Relaxed structures from a DFT study of one H2 molecule in amorphous SiBCN with 8% H (modelled as Si28B24N54C8H10)

They can include metastable forms, forms that only their symmetry keeps from distorting, and reference structures, such as a clean host or a free molecule. Many lattices were held, and may come from another functional. Learned potentials proposed many of the starting structures, and made any amorphous part.

A cell of the film with one added H2 (24 B, 8 C, 12 H, 54 N and 28 Si atoms), relaxed in r2SCAN+rVV10:
126
Lattice="11.104 -0.0794 -0.009 -0.0814 11.1302 0.3757 -0.0096 0.3697 10.8631" pbc="T T T"
Si 5.936 3.828 0.319
N 5.599 5.483 0.296
N 10.892 7.183 0.255
C 2.479 7.532 0.475
N 3.837 10.143 0.508
N 9.078 8.943 0.553
B 8.114 7.819 0.72
N 10.779 3.311 0.755
N 2.266 4.774 0.787
N 10.937 10.318 1.147
H 5.464 5.826 1.255
B 2.198 6.138 1.262
Si 5.731 8.334 1.26
B 9.463 10.147 1.287
C 2.132 1.716 1.378
Si 3.911 2.246 1.395
Si 1.313 3.402 1.435
B 4.813 10.803 1.42
Si 2.925 9.003 1.595
N 8.944 0.026 1.774
Si 10.684 6.449 1.806
N 7.148 7.491 1.801
N 4.612 0.788 1.871
N 6.119 3.35 1.925
B 9.954 3.621 1.929
C 6.005 10.003 1.911
N 9.558 4.998 2.174
N 1.258 6.348 2.386
B 0.463 9.949 2.354
C 4.306 8.199 2.492
N 1.909 10.015 2.61
B 5.055 4.197 2.722
Si 2.074 0.534 2.837
N 3.891 3.359 2.766
N 9.907 7.486 2.827
Si 7.357 10.72 2.878
B 6.969 2.802 2.966
N 9.906 2.614 3.108
B 5.032 9.426 3.104
B 8.465 5.061 3.215
N 5.237 5.459 3.175
Si 10.023 0.108 3.267
B 0.179 2.313 3.337
N 1.149 3.387 3.252
B 9.571 8.772 3.358
N 0.467 0.958 3.481
N 10.64 9.676 3.476
Si 4.911 0.673 3.601
C 6.761 1.223 3.585
N 7.813 3.813 3.6
Si 7.316 7.453 3.593
Si 4.448 6.811 3.718
B 1.491 6.557 3.794
C 8.131 9.07 3.88
Si 2.757 2.945 3.96
B 9.83 6.598 3.974
N 3.188 1.206 4.075
N 8.425 6.175 4.17
N 4.892 10.09 4.401
N 2.832 6.552 4.515
N 8.924 0.106 4.619
Si 9.114 3.119 4.577
C 0.148 6.371 4.635
N 5.858 7.542 4.559
B 7.826 1.117 4.738
H 5.973 4.069 4.996
B 8.109 9.953 5.125
Si 0.633 4.58 5.166
N 2.32 3.891 5.336
Si 5.645 8.94 5.534
N 8.142 2.18 5.659
N 10.246 3.812 5.676
N 5.955 3.575 5.897
Si 2.873 5.434 5.858
H 0.782 9.19 6.14
N 7.092 9.722 6.112
B 7.331 3.193 6.309
Si 0.142 6.931 6.446
N 4.344 5.374 6.678
N 1.215 5.539 6.769
B 5.08 4.077 6.884
H 8.916 6.701 6.863
N 4.798 8.286 6.866
N 0.723 8.526 6.913
H 7.068 10.231 6.992
Si 9.658 4.5 7.223
N 9.781 6.243 7.152
N 7.993 4.009 7.362
H 4.13 8.881 7.361
Si 4.89 6.728 7.63
H 4.594 1.012 7.855
B 1.051 4.841 8.099
N 5.355 3.526 8.221
H 7.731 0.666 8.257
N 10.887 4.12 8.458
Si 6.792 4.482 8.548
N 6.324 6.2 8.476
Si 1.174 8.944 8.562
N 4.28 1.245 8.799
N 2.272 5.08 8.822
B 2.444 6.504 8.864
N 3.726 7.05 8.852
N 2.815 9.639 9.003
N 1.25 7.317 9.146
H 7.306 11.359 9.135
B 4.672 2.602 9.169
H 8.529 7.528 9.601
N 11.022 9.606 9.597
H 9.366 1.415 9.727
N 10.382 1.491 9.673
N 1.783 0.654 9.923
Si 11.011 3.105 9.914
Si 3.175 11.101 9.882
Si 3.721 8.362 9.964
N 1.603 3.052 10.086
N 7.28 3.967 10.111
Si 6.328 6.927 10.079
Si 2.807 4.278 10.209
N 7.967 7.329 10.428
N 5.407 8.399 10.414
Si 0.129 11.245 10.383
H 8.097 4.45 10.497
C 4.374 3.31 10.578
B 1.125 7.586 10.563
B 10.298 8.806 10.676
B 1.883 1.816 10.773

A cell of the film with one added H2 (24 B, 8 C, 12 H, 54 N and 28 Si atoms), relaxed in r2SCAN+rVV10:
126
Lattice="11.104 -0.0794 -0.009 -0.0814 11.1302 0.3757 -0.0096 0.3697 10.8631" pbc="T T T"
Si 5.933 3.84 0.338
N 5.598 5.495 0.317
N 10.889 7.197 0.274
C 2.475 7.545 0.494
N 3.836 10.156 0.526
N 9.074 8.956 0.572
B 8.111 7.832 0.74
N 10.774 3.32 0.773
N 2.261 4.787 0.806
N 10.933 10.333 1.165
H 5.464 5.838 1.276
B 2.194 6.151 1.281
Si 5.727 8.347 1.281
B 9.459 10.161 1.306
C 2.129 1.73 1.398
Si 3.907 2.26 1.414
B 4.811 10.815 1.439
Si 1.308 3.415 1.454
Si 2.922 9.016 1.614
N 8.94 0.039 1.793
Si 10.681 6.462 1.825
N 7.145 7.504 1.821
N 4.608 0.801 1.89
N 6.115 3.362 1.945
B 9.95 3.632 1.948
C 6.001 10.016 1.932
N 9.556 5.01 2.193
N 1.255 6.361 2.405
B 0.46 9.963 2.372
C 4.302 8.212 2.512
N 1.905 10.029 2.627
B 5.052 4.21 2.742
N 3.887 3.372 2.785
N 9.903 7.499 2.845
Si 2.071 0.547 2.856
Si 7.354 10.734 2.898
B 6.965 2.815 2.986
N 9.902 2.626 3.127
B 5.03 9.439 3.124
B 8.462 5.073 3.234
N 5.235 5.472 3.195
Si 10.019 0.121 3.285
N 1.145 3.4 3.271
B 0.175 2.326 3.357
B 9.568 8.786 3.377
N 0.464 0.971 3.499
N 10.637 9.69 3.493
Si 4.907 0.686 3.62
C 6.757 1.235 3.605
N 7.81 3.825 3.619
Si 7.313 7.466 3.613
Si 4.445 6.824 3.738
B 1.488 6.57 3.813
C 8.128 9.083 3.901
Si 2.753 2.958 3.979
B 9.827 6.612 3.993
N 3.184 1.219 4.094
N 8.422 6.187 4.188
N 4.888 10.103 4.421
N 2.828 6.565 4.535
N 8.921 0.119 4.637
Si 9.11 3.132 4.597
N 5.856 7.555 4.579
C 0.145 6.384 4.654
B 7.823 1.129 4.758
H 5.971 4.08 5.016
B 8.106 9.967 5.145
Si 0.629 4.593 5.184
N 2.317 3.904 5.355
Si 5.642 8.954 5.554
N 8.139 2.192 5.678
N 10.243 3.826 5.694
N 5.952 3.586 5.916
Si 2.869 5.447 5.878
N 7.089 9.737 6.133
H 0.778 9.203 6.159
B 7.328 3.204 6.329
Si 0.139 6.944 6.464
N 4.341 5.386 6.698
N 1.212 5.552 6.788
B 5.077 4.089 6.903
H 8.913 6.715 6.88
N 4.795 8.299 6.886
N 0.72 8.539 6.932
H 7.065 10.25 7.01
Si 9.654 4.514 7.241
N 9.778 6.256 7.171
N 7.99 4.023 7.381
H 4.127 8.893 7.381
Si 4.887 6.741 7.649
H 4.578 1.03 7.869
B 1.047 4.853 8.118
N 5.352 3.538 8.24
N 10.882 4.134 8.476
N 6.32 6.213 8.496
Si 6.789 4.496 8.567
Si 1.171 8.957 8.58
H 7.285 0.415 8.762
N 4.271 1.261 8.815
N 2.268 5.092 8.841
B 2.44 6.517 8.884
N 3.722 7.062 8.871
N 2.811 9.653 9.022
B 4.665 2.616 9.187
N 1.246 7.33 9.165
H 7.411 10.881 9.415
H 8.525 7.544 9.62
N 11.017 9.618 9.615
H 9.363 1.423 9.684
N 10.38 1.502 9.68
N 1.779 0.664 9.947
Si 11.006 3.116 9.931
Si 3.171 11.114 9.902
Si 3.718 8.375 9.984
N 1.598 3.063 10.104
N 7.275 3.978 10.13
Si 6.324 6.94 10.098
Si 2.802 4.29 10.228
N 7.962 7.345 10.446
N 5.403 8.41 10.435
Si 0.124 11.257 10.4
H 8.095 4.457 10.516
C 4.37 3.324 10.598
B 1.122 7.599 10.583
B 10.294 8.819 10.695
B 1.88 1.828 10.793

A cell of the film with one added H2 (24 B, 8 C, 12 H, 54 N and 28 Si atoms), relaxed in r2SCAN+rVV10:
126
Lattice="11.104 -0.0794 -0.009 -0.0814 11.1302 0.3757 -0.0096 0.3697 10.8631" pbc="T T T"
Si 5.935 3.823 0.317
N 5.586 5.476 0.292
N 10.899 7.17 0.254
C 2.484 7.526 0.474
N 3.843 10.136 0.505
N 9.083 8.926 0.552
B 8.121 7.798 0.729
N 10.778 3.303 0.751
N 2.266 4.769 0.784
N 10.939 10.309 1.148
H 5.447 5.821 1.249
B 2.201 6.133 1.262
Si 5.736 8.328 1.262
B 9.465 10.134 1.284
C 2.133 1.713 1.376
Si 3.91 2.243 1.39
Si 1.312 3.397 1.43
B 4.817 10.799 1.416
Si 2.928 8.998 1.592
N 8.945 0.014 1.769
Si 10.689 6.44 1.808
N 7.149 7.485 1.809
N 4.614 0.787 1.863
N 6.121 3.35 1.923
B 9.955 3.614 1.927
C 6.005 9.998 1.912
N 9.564 4.992 2.176
N 1.263 6.343 2.387
B 0.466 9.942 2.356
C 4.307 8.191 2.487
N 1.912 10.011 2.608
B 5.057 4.194 2.721
Si 2.075 0.53 2.834
N 3.891 3.358 2.759
N 9.91 7.48 2.825
Si 7.357 10.718 2.876
B 6.969 2.799 2.963
N 9.906 2.606 3.105
B 5.026 9.423 3.097
N 1.149 3.383 3.248
B 8.468 5.056 3.215
N 5.239 5.454 3.182
Si 10.024 0.103 3.262
B 0.18 2.308 3.334
B 9.575 8.765 3.362
N 0.469 0.953 3.477
N 10.643 9.671 3.477
Si 4.906 0.672 3.594
C 6.758 1.22 3.581
N 7.815 3.808 3.598
Si 7.316 7.448 3.6
Si 4.449 6.807 3.718
B 1.494 6.555 3.794
C 8.136 9.06 3.887
Si 2.758 2.944 3.954
B 9.832 6.595 3.974
N 3.188 1.207 4.07
N 8.427 6.169 4.17
N 4.865 10.089 4.388
N 2.834 6.553 4.516
N 8.922 0.108 4.609
Si 9.116 3.114 4.575
C 0.151 6.369 4.636
N 5.856 7.544 4.561
B 7.824 1.116 4.734
H 5.977 4.067 4.994
B 8.095 9.963 5.114
Si 0.635 4.578 5.164
N 2.323 3.891 5.33
Si 5.622 8.948 5.523
N 8.142 2.176 5.656
N 10.25 3.807 5.672
N 5.958 3.573 5.895
Si 2.876 5.433 5.857
H 0.783 9.188 6.144
N 7.05 9.77 6.079
B 7.333 3.19 6.308
Si 0.145 6.927 6.447
N 4.349 5.374 6.676
N 1.218 5.534 6.767
B 5.083 4.076 6.881
H 8.92 6.7 6.879
N 4.796 8.287 6.865
N 0.728 8.522 6.916
H 7.016 10.302 6.944
Si 9.662 4.495 7.22
N 9.787 6.236 7.154
N 7.997 4.006 7.36
H 4.134 8.88 7.371
Si 4.896 6.728 7.628
H 4.59 1.013 7.845
H 8.376 9.012 8.041
B 1.055 4.834 8.097
N 5.358 3.526 8.219
H 8.988 9.315 8.344
N 10.891 4.112 8.455
Si 6.796 4.481 8.546
N 6.332 6.2 8.475
Si 1.187 8.937 8.563
N 4.287 1.241 8.794
N 2.278 5.073 8.816
B 2.451 6.497 8.862
N 3.733 7.044 8.852
N 2.825 9.633 9.001
N 1.258 7.309 9.144
B 4.675 2.599 9.165
H 8.544 7.483 9.627
N -0.06 9.676 9.617
H 9.371 1.403 9.71
N 10.388 1.48 9.667
N 1.791 0.649 9.923
Si 11.013 3.097 9.91
Si 3.183 11.096 9.88
Si 3.731 8.355 9.966
N 1.604 3.047 10.083
N 7.28 3.967 10.11
Si 6.334 6.917 10.084
Si 2.809 4.273 10.206
N 5.418 8.391 10.416
Si 0.139 11.237 10.387
H 8.095 4.453 10.498
N 7.976 7.291 10.451
C 4.375 3.304 10.575
B 1.133 7.577 10.562
B 10.308 8.794 10.683
B 1.888 1.812 10.771

A cell of the film with one added H2 (24 B, 8 C, 12 H, 54 N and 28 Si atoms), relaxed in r2SCAN+rVV10:
126
Lattice="11.104 -0.0794 -0.009 -0.0814 11.1302 0.3757 -0.0096 0.3697 10.8631" pbc="T T T"
Si 5.95 3.829 0.335
N 5.62 5.485 0.316
N 10.907 7.18 0.269
C 2.493 7.528 0.491
N 3.847 10.132 0.53
N 9.092 8.939 0.567
B 8.129 7.816 0.733
N 10.792 3.304 0.768
N 2.275 4.771 0.802
N 10.951 10.314 1.161
H 5.492 5.827 1.276
B 2.21 6.135 1.277
Si 5.745 8.331 1.274
B 9.477 10.143 1.3
C 2.147 1.715 1.391
Si 3.925 2.246 1.41
B 4.825 10.797 1.435
Si 1.325 3.399 1.45
Si 2.938 8.994 1.615
N 8.959 0.023 1.785
Si 10.698 6.446 1.82
N 7.163 7.488 1.814
N 4.625 0.785 1.882
N 6.131 3.345 1.94
B 9.967 3.617 1.942
C 6.018 9.999 1.925
N 9.574 4.995 2.187
N 1.272 6.346 2.401
B 0.477 9.945 2.369
C 4.321 8.193 2.509
N 1.922 10.011 2.626
B 5.07 4.192 2.739
Si 2.088 0.531 2.848
N 3.904 3.357 2.782
N 9.921 7.482 2.84
Si 7.371 10.721 2.887
B 6.985 2.797 2.976
N 9.919 2.61 3.121
B 5.05 9.42 3.118
B 8.48 5.058 3.228
N 5.255 5.453 3.195
Si 10.036 0.105 3.277
N 1.162 3.384 3.267
B 0.192 2.309 3.351
B 9.584 8.77 3.37
N 0.481 0.955 3.491
N 10.654 9.673 3.489
Si 4.928 0.669 3.613
C 6.781 1.219 3.589
N 7.827 3.811 3.612
Si 7.332 7.449 3.606
Si 4.464 6.805 3.735
B 1.506 6.554 3.808
C 8.144 9.068 3.89
Si 2.77 2.939 3.974
B 9.846 6.596 3.988
N 3.2 1.201 4.083
N 8.442 6.171 4.184
N 4.915 10.084 4.414
N 2.847 6.548 4.53
N 8.939 0.103 4.632
Si 9.127 3.117 4.59
C 0.164 6.368 4.649
N 5.876 7.534 4.574
B 7.842 1.115 4.746
H 5.995 4.097 5.013
B 8.128 9.948 5.137
Si 0.647 4.576 5.178
N 2.334 3.886 5.351
Si 5.667 8.931 5.548
N 8.153 2.178 5.67
N 10.26 3.809 5.688
N 5.974 3.591 5.908
Si 2.886 5.43 5.873
N 7.119 9.703 6.13
H 5.225 0.477 6.237
H 5.318 1.219 6.181
H 0.8 9.188 6.154
B 7.349 3.197 6.321
Si 0.158 6.929 6.46
N 4.354 5.372 6.697
N 1.229 5.535 6.783
B 5.094 4.078 6.9
H 8.932 6.7 6.875
N 4.815 8.284 6.881
N 0.741 8.523 6.927
H 7.101 10.205 7.013
Si 9.673 4.5 7.236
N 9.797 6.242 7.165
N 8.01 4.009 7.376
H 4.145 8.878 7.373
Si 4.903 6.726 7.647
H 4.606 1.004 7.913
B 1.064 4.839 8.114
N 5.369 3.512 8.232
N 10.9 4.118 8.472
N 6.335 6.193 8.493
Si 6.805 4.476 8.561
Si 1.189 8.943 8.577
N 2.284 5.079 8.837
N 4.29 1.244 8.85
B 2.457 6.503 8.879
N 3.739 7.049 8.867
N 2.829 9.64 9.021
B 4.681 2.603 9.197
N 1.263 7.316 9.16
H 8.544 7.529 9.613
N -0.07 9.682 9.619
H 9.376 1.413 9.706
N 10.393 1.487 9.679
N 1.791 0.649 9.943
Si 11.024 3.101 9.926
Si 3.184 11.097 9.911
Si 3.736 8.361 9.981
N 1.615 3.048 10.096
N 7.291 3.962 10.125
Si 6.343 6.925 10.093
Si 2.817 4.277 10.225
N 7.982 7.327 10.44
N 5.422 8.396 10.428
Si 0.138 11.241 10.397
H 8.11 4.444 10.509
C 4.386 3.321 10.598
B 1.14 7.582 10.579
B 10.312 8.802 10.69
B 1.895 1.814 10.787

A cell of the film with one added H2 (24 B, 8 C, 12 H, 54 N and 28 Si atoms), relaxed in r2SCAN+rVV10:
126
Lattice="11.104 -0.0794 -0.009 -0.0814 11.1302 0.3757 -0.0096 0.3697 10.8631" pbc="T T T"
Si 5.913 3.83 0.298
N 5.577 5.486 0.276
C 2.456 7.534 0.455
N 9.055 8.945 0.533
N 3.815 10.145 0.488
N 10.757 3.312 0.734
B 8.092 7.821 0.7
N 2.244 4.776 0.767
N 10.914 10.321 1.127
H 5.442 5.828 1.235
B 2.175 6.14 1.241
Si 5.707 8.336 1.24
B 9.44 10.149 1.267
C 2.11 1.719 1.358
Si 3.889 2.249 1.375
Si 1.29 3.404 1.414
B 4.79 10.805 1.401
Si 2.902 9.005 1.575
N 8.921 0.028 1.754
Si 10.662 6.451 1.785
N 7.125 7.494 1.78
N 4.588 0.79 1.852
N 6.095 3.351 1.905
B 9.932 3.623 1.908
C 5.981 10.005 1.893
N 9.536 5 2.153
B 0.44 9.951 2.334
N 1.236 6.35 2.365
C 4.282 8.201 2.472
N 1.885 10.018 2.59
N 3.868 3.361 2.747
B 5.032 4.199 2.702
Si 2.051 0.536 2.817
N 9.884 7.488 2.806
B 6.945 2.804 2.946
Si 7.334 10.723 2.858
N 9.883 2.616 3.087
B 5.009 9.428 3.084
Si 9.999 0.11 3.247
N 1.126 3.389 3.232
B 8.442 5.063 3.194
N 5.215 5.461 3.154
B 0.156 2.315 3.317
B 9.548 8.775 3.338
N 0.444 0.96 3.46
N 10.617 9.678 3.455
Si 4.887 0.675 3.582
C 6.738 1.225 3.566
N 7.79 3.815 3.579
Si 7.293 7.455 3.573
Si 4.425 6.812 3.697
B 1.468 6.559 3.773
Si 2.734 2.947 3.941
C 8.108 9.072 3.86
B 9.808 6.601 3.953
N 3.164 1.208 4.055
N 8.403 6.176 4.148
N 4.869 10.092 4.381
N 2.809 6.554 4.495
N 5.835 7.543 4.538
N 8.9 0.108 4.6
Si 9.091 3.122 4.556
C 0.126 6.373 4.614
B 7.803 1.118 4.719
H 5.951 4.073 4.976
Si 0.61 4.582 5.145
B 8.085 9.954 5.105
N 2.296 3.893 5.316
Si 5.622 8.941 5.513
N 8.12 2.182 5.638
N 10.223 3.815 5.654
Si 2.85 5.436 5.838
N 5.932 3.578 5.876
H 0.759 9.193 6.119
N 7.069 9.721 6.092
B 7.308 3.195 6.289
Si 0.119 6.933 6.425
N 4.321 5.376 6.658
N 1.192 5.541 6.748
H 8.893 6.705 6.844
N 4.774 8.287 6.846
B 5.057 4.079 6.863
N 0.701 8.528 6.893
H 7.044 10.227 6.974
N 9.758 6.245 7.131
Si 9.635 4.503 7.202
N 7.971 4.012 7.342
H 4.107 8.882 7.341
Si 4.867 6.73 7.61
H 4.57 1.016 7.834
H 7.815 0.676 8.129
B 1.028 4.843 8.079
N 5.332 3.528 8.201
N 10.864 4.122 8.437
Si 6.769 4.484 8.527
N 6.301 6.202 8.456
Si 1.152 8.946 8.541
H 7.35 0.393 8.645
N 4.259 1.246 8.779
N 2.249 5.082 8.801
B 2.421 6.506 8.844
N 3.703 7.051 8.832
N 2.792 9.642 8.983
B 4.649 2.604 9.148
N 1.227 7.319 9.125
N 10.361 1.493 9.648
H 8.506 7.532 9.581
N 11 9.608 9.576
H 9.345 1.418 9.685
N 1.761 0.655 9.904
Si 10.989 3.107 9.893
Si 3.699 8.364 9.944
Si 3.153 11.103 9.863
N 1.58 3.053 10.064
N 7.257 3.969 10.091
Si 6.306 6.929 10.058
Si 2.784 4.28 10.188
N 7.944 7.332 10.407
N 5.384 8.401 10.394
Si 0.106 11.246 10.363
H 8.074 4.452 10.476
B 1.103 7.588 10.543
C 4.351 3.313 10.558
B 10.275 8.808 10.656
B 1.862 1.818 10.753
N 10.86 7.555 11.097

A cell of the film with one added H2 (24 B, 8 C, 12 H, 54 N and 28 Si atoms), relaxed in r2SCAN+rVV10:
126
Lattice="10.8707 -0.2289 -0.0519 -0.2231 10.5665 0.1916 -0.0563 0.1841 11.2328" pbc="T T T"
H 7.132 0.141 0.098
H 8.913 4.267 0.075
N 10.807 0.007 0.338
Si 4.981 7.103 0.443
N 2.232 1.045 0.615
N 3.282 4.322 0.616
H 2.526 3.657 0.716
Si 8.478 2.132 0.797
N 9.198 3.676 0.858
B 0.847 1.217 0.966
N 6.676 7.36 0.98
N 8.702 8.895 1.059
B 9.355 10.222 1.177
Si 5.673 2.998 1.525
N 3.849 6.823 1.638
N 8.996 0.742 1.707
N 6.962 1.95 1.667
N 4.171 10.143 1.695
Si 3.264 0.838 1.964
N 0.587 2.121 2.033
Si 3.911 5.123 2.037
B 9.304 4.274 2.179
Si 7.081 5.96 2.212
Si 7.57 8.445 2.328
N 4.321 2.189 2.498
C 5.773 4.621 2.459
N 8.678 5.48 2.554
Si 7.623 0.825 2.754
N 6.747 9.802 2.892
B 0.475 3.164 3.024
B 0.631 1.097 3.121
Si 5.045 9.668 3.12
N 10.044 3.542 3.188
Si 3.207 7.171 3.179
H 0.904 7.534 3.288
C 2.052 0.498 3.411
N 2.802 5.403 3.359
N 1.776 8.026 3.494
C 7.354 7.196 3.621
N 4.537 8.181 3.789
N 10.479 0.897 4.076
B 8.508 6.096 4.099
N 5.199 0.227 4.192
Si 4.745 1.838 4.192
N 7.902 1.775 4.19
B 2.315 1.862 4.312
Si 9.502 2.369 4.295
C 1.481 3.158 4.285
B 2.485 4.396 4.435
Si 6.218 4.507 4.421
Si 1.582 9.41 4.477
Si 5.832 7.407 4.623
N 9.746 6.619 4.85
N 5.215 5.84 4.878
N 7.817 4.987 4.976
H 10.396 5.838 4.975
N -0.041 9.484 5.13
B 0.105 0.326 5.258
N 3.39 1.777 5.285
C 5.76 2.895 5.28
H 5.05 10.328 5.292
B 7.095 2.02 5.404
N 3.265 4.505 5.618
B 0.656 2.56 5.677
B 4.032 5.758 5.662
N 10.168 2.83 5.836
Si 10.171 7.908 5.915
N 2.535 9.388 5.918
N 6.086 8.068 6.248
Si 2.839 0.468 6.28
C 0.977 1.119 6.391
B 7.939 5.14 6.446
Si 4.3 3.463 6.5
N 7.751 1.451 6.576
B 7.483 7.701 6.597
N 8.649 8.562 6.701
C 3.691 6.77 6.755
N 0.677 7.571 6.952
Si 2.384 8.017 7.012
Si 9.096 2.535 7.107
B 5.03 7.509 7.068
N 7.638 6.38 7.203
N 8.128 3.961 7.314
N 5.222 4.684 7.444
H 0.505 6.684 7.431
N 3.94 0.228 7.594
B 7.205 1.141 7.872
N 3.543 2.782 7.939
Si 0.344 0.747 8.145
B 4.281 5.737 8.079
Si 6.611 3.978 8.157
Si 8.582 9.255 8.314
Si 4.558 1.526 8.545
N 9.929 1.728 8.479
N 5.183 7.148 8.541
N 7.998 0.153 8.609
C 6.275 2.162 8.63
N 2.939 8.607 8.622
N 10.193 9.603 8.697
B 2.747 10.067 8.683
Si 6.968 6.664 8.799
H -0.036 9.047 8.844
B 2.939 3.688 8.916
H 9.984 5.163 9.04
N 1.824 0.306 9.051
N 3.386 5.055 9.203
B 8.768 1.238 9.288
B 4.155 8.111 9.255
N 6.952 5.098 9.511
H 10.522 5.469 9.461
N 7.776 8.08 9.468
N 2.039 2.976 9.783
N 4.179 0.893 10.139
B 6.716 2.434 10.115
Si 2.499 1.361 10.212
N 8.077 1.984 10.374
H 1.501 3.519 10.449
B 5.989 4.778 10.536
B 3.726 5.103 10.618
N 4.442 8.539 10.608
N 5.018 5.774 10.949
N 5.911 3.399 10.99
Si 7.425 8.714 11.062
N 6.361 10.077 11.17
H 0.096 10.291 11.214
Si 4.663 10.164 11.255

A cell of the film with one added H2 (24 B, 8 C, 12 H, 54 N and 28 Si atoms), relaxed in r2SCAN+rVV10:
126
Lattice="10.8707 -0.2289 -0.0519 -0.2231 10.5665 0.1916 -0.0563 0.1841 11.2328" pbc="T T T"
H 7.142 0.148 0.084
H 8.914 4.271 0.078
N 10.813 0.012 0.34
Si 4.989 7.107 0.448
N 2.239 1.046 0.62
N 3.289 4.328 0.622
H 2.532 3.664 0.725
Si 8.485 2.136 0.8
N 9.206 3.681 0.86
B 0.853 1.22 0.969
N 6.685 7.365 0.983
N 8.71 8.899 1.063
B 9.363 10.226 1.182
Si 5.68 3.003 1.529
N 3.861 6.828 1.646
N 9.003 0.747 1.711
N 6.969 1.954 1.67
N 4.179 10.148 1.7
Si 3.271 0.843 1.968
N 0.595 2.125 2.037
Si 3.919 5.128 2.043
B 9.31 4.279 2.181
Si 7.088 5.965 2.216
Si 7.576 8.45 2.331
N 4.329 2.194 2.502
C 5.781 4.625 2.463
N 8.685 5.486 2.556
Si 7.63 0.83 2.758
N 6.754 9.807 2.895
B 0.482 3.169 3.027
B 0.639 1.102 3.126
Si 5.052 9.673 3.126
N 10.051 3.547 3.191
Si 3.214 7.177 3.184
H 0.91 7.54 3.291
C 2.059 0.503 3.416
N 2.809 5.409 3.364
N 1.782 8.031 3.5
C 7.36 7.2 3.624
N 4.542 8.188 3.796
N 10.487 0.902 4.08
B 8.514 6.102 4.102
N 5.208 0.234 4.197
Si 4.752 1.844 4.196
N 7.909 1.781 4.193
B 2.322 1.869 4.316
Si 9.509 2.374 4.298
C 1.488 3.164 4.288
B 2.491 4.402 4.439
Si 6.226 4.513 4.425
Si 1.589 9.415 4.482
Si 5.838 7.413 4.627
N 5.221 5.845 4.882
N 9.753 6.626 4.852
N 7.824 4.993 4.979
H 10.404 5.846 4.973
N -0.034 9.49 5.136
B 0.112 0.332 5.262
N 3.397 1.783 5.289
C 5.767 2.901 5.284
H 5.062 10.335 5.297
B 7.102 2.026 5.407
N 3.272 4.511 5.622
B 0.663 2.566 5.68
B 4.039 5.763 5.667
N 10.174 2.836 5.839
Si 10.177 7.913 5.92
N 2.541 9.393 5.924
Si 2.845 0.474 6.284
N 6.093 8.073 6.252
C 0.983 1.125 6.394
B 7.946 5.145 6.449
Si 4.307 3.469 6.505
N 7.758 1.455 6.579
B 7.489 7.706 6.601
N 8.656 8.567 6.705
C 3.698 6.775 6.761
N 0.683 7.574 6.957
Si 2.391 8.022 7.017
Si 9.101 2.542 7.111
B 5.037 7.515 7.073
N 7.645 6.385 7.207
N 8.131 3.965 7.315
N 5.228 4.69 7.449
H 0.515 6.681 7.427
N 3.947 0.234 7.597
B 7.212 1.147 7.875
N 3.55 2.787 7.944
Si 0.35 0.754 8.148
B 4.287 5.742 8.084
Si 6.618 3.984 8.161
Si 8.589 9.262 8.316
Si 4.565 1.531 8.548
N 9.935 1.735 8.482
N 5.192 7.155 8.546
N 8.004 0.159 8.612
C 6.282 2.167 8.634
N 2.947 8.613 8.628
N 10.199 9.611 8.699
B 2.756 10.073 8.687
Si 6.976 6.668 8.802
B 2.946 3.693 8.921
H -0.031 9.058 8.874
N 1.83 0.311 9.054
N 3.392 5.06 9.208
B 8.775 1.244 9.291
B 4.163 8.116 9.259
N 6.959 5.102 9.516
N 7.786 8.085 9.471
N 2.048 2.98 9.79
N 4.186 0.894 10.141
B 6.722 2.439 10.118
Si 2.506 1.364 10.217
N 8.083 1.988 10.378
H 1.513 3.521 10.459
B 5.995 4.783 10.539
B 3.731 5.108 10.623
N 4.445 8.542 10.614
H 1.165 7.924 10.85
N 5.917 3.404 10.993
N 5.024 5.778 10.953
Si 7.434 8.718 11.065
N 6.368 10.08 11.171
H 0.104 10.293 11.221
H 0.549 7.826 11.264
Si 4.67 10.167 11.261
